Relaxed structures: Hg0.125Cd0.875Se0.125Te0.875/Hg0.3125Mg0.6875Te on Zn0.1875Cd0.8125Te(001)

Each layer is strained to the substrate's lattice, and an alloy is one quasirandom cell.

Bulk Hg0.125Cd0.875Se0.125Te0.875, strained in its (001) plane (14 Cd, 2 Hg, 2 Se and 14 Te atoms), relaxed in r2SCAN+rVV10:
32
Lattice="9.1146 0 0 0 9.1146 0 0 0 13.0465" pbc="T T T"
Cd 4.552 4.656 0.729
Cd 0.006 4.565 0.826
Cd 4.46 9.022 0.817
Hg 0.063 9.11 0.882
Te 2.305 4.569 2.43
Te 6.811 4.57 2.418
Se 2.303 9.1 2.416
Te 6.803 9.1 2.418
Cd 2.288 2.178 3.961
Cd 2.279 6.935 3.98
Cd 6.83 2.276 4.055
Cd 6.841 6.836 4.078
Te 0.026 2.264 5.678
Te 4.534 2.264 5.675
Te 0.028 6.848 5.681
Te 4.534 6.849 5.678
Cd 4.559 0.001 7.339
Cd 0.012 4.564 7.337
Cd 4.548 4.555 7.315
Cd 0.001 9.106 7.36
Te 2.294 4.582 8.997
Te 6.823 4.587 8.994
Te 2.294 9.09 9
Te 6.824 9.083 9
Cd 2.291 2.279 10.598
Hg 6.83 2.272 10.625
Cd 2.381 6.836 10.694
Cd 6.737 6.844 10.719
Te 0.015 6.847 12.244
Te 0.022 2.27 12.257
Te 4.539 2.259 12.277
Se 4.544 6.861 12.266

A superlattice of the two layers (21 Cd, 12 Hg, 15 Mg, 3 Se and 45 Te atoms), relaxed in r2SCAN:
96
Lattice="9.1146 0 0 0 9.1146 0 0 0 39.1085" pbc="T T T"
Hg 0.06 0.006 0.84
Cd 0.011 4.565 0.785
Cd 4.544 4.586 0.755
Cd 4.452 9.092 0.847
Se 2.277 -0.001 2.419
Te 6.823 0.002 2.41
Te 2.283 4.556 2.436
Te 6.831 4.555 2.408
Cd 2.27 2.177 3.977
Cd 2.275 6.935 3.97
Cd 6.848 2.278 4.067
Cd 6.846 6.836 4.058
Te 0.025 2.264 5.705
Te 4.536 2.263 5.669
Te 0.026 6.848 5.676
Te 4.538 6.849 5.662
Cd 0.012 4.571 7.345
Cd 4.55 4.556 7.307
Cd 4.562 9.114 7.333
Cd 0 9.098 7.367
Te 2.298 4.583 8.998
Te 6.821 4.589 8.994
Te 2.297 9.087 8.999
Te 6.821 9.079 9.002
Cd 2.295 2.277 10.598
Hg 6.832 2.272 10.623
Cd 2.382 6.836 10.697
Cd 6.738 6.841 10.723
Te 0.016 6.845 12.248
Te 0.024 2.269 12.26
Te 4.543 2.258 12.278
Se 4.546 6.86 12.268
Cd 4.552 4.654 13.776
Cd 0.005 4.564 13.882
Cd 4.464 9.022 13.867
Hg 0.056 9.109 13.936
Te 2.309 4.569 15.48
Te 6.808 4.571 15.472
Se 2.307 9.096 15.465
Te 6.799 9.095 15.479
Cd 2.305 2.174 17.006
Cd 2.288 6.935 17.033
Cd 6.811 2.275 17.111
Cd 6.831 6.834 17.146
Te 0.029 2.265 18.692
Te 0.034 6.852 18.726
Te 4.526 2.291 18.753
Te 4.526 6.805 18.757
Hg 0.003 0.012 20.393
Hg 0.023 4.549 20.376
Mg 4.533 4.546 20.376
Hg 4.55 9.105 20.393
Te 2.32 4.556 22.049
Te 6.805 4.593 21.988
Te 2.275 0.003 22.087
Te 6.837 9.087 22.053
Mg 2.274 2.29 23.646
Hg 6.831 2.295 23.657
Mg 2.278 6.827 23.65
Mg 6.844 6.82 23.665
Te 0.038 2.287 25.3
Te 4.51 2.285 25.305
Te 0.003 6.835 25.259
Te 4.561 6.835 25.255
Mg 4.566 4.572 26.877
Mg 9.107 4.57 26.879
Mg 4.568 9.105 26.873
Mg 9.109 9.108 26.874
Te 2.28 4.613 28.46
Te 6.836 4.564 28.487
Te 2.283 9.074 28.464
Te 6.837 9.106 28.487
Hg 2.29 2.287 30.1
Mg 6.828 2.276 30.069
Mg 2.289 6.841 30.122
Mg 6.828 6.836 30.101
Te 4.604 2.311 31.737
Te 9.079 2.285 31.71
Te 4.563 6.783 31.71
Te 9.112 6.833 31.683
Hg 4.559 9.1 33.349
Mg 4.554 4.558 33.374
Hg 9.104 4.564 33.385
Hg 9.111 9.112 33.361
Te 2.28 -0.001 35.029
Te 2.314 4.557 35.015
Te 6.794 4.598 35.034
Te 6.835 9.079 35.03
Mg 2.28 2.283 36.603
Mg 2.266 6.832 36.604
Hg 6.819 2.272 36.664
Mg 6.852 6.844 36.676
Te 0.027 6.848 38.238
Te 4.534 6.868 38.218
Te 0.049 2.275 38.253
Te 4.49 2.258 38.28
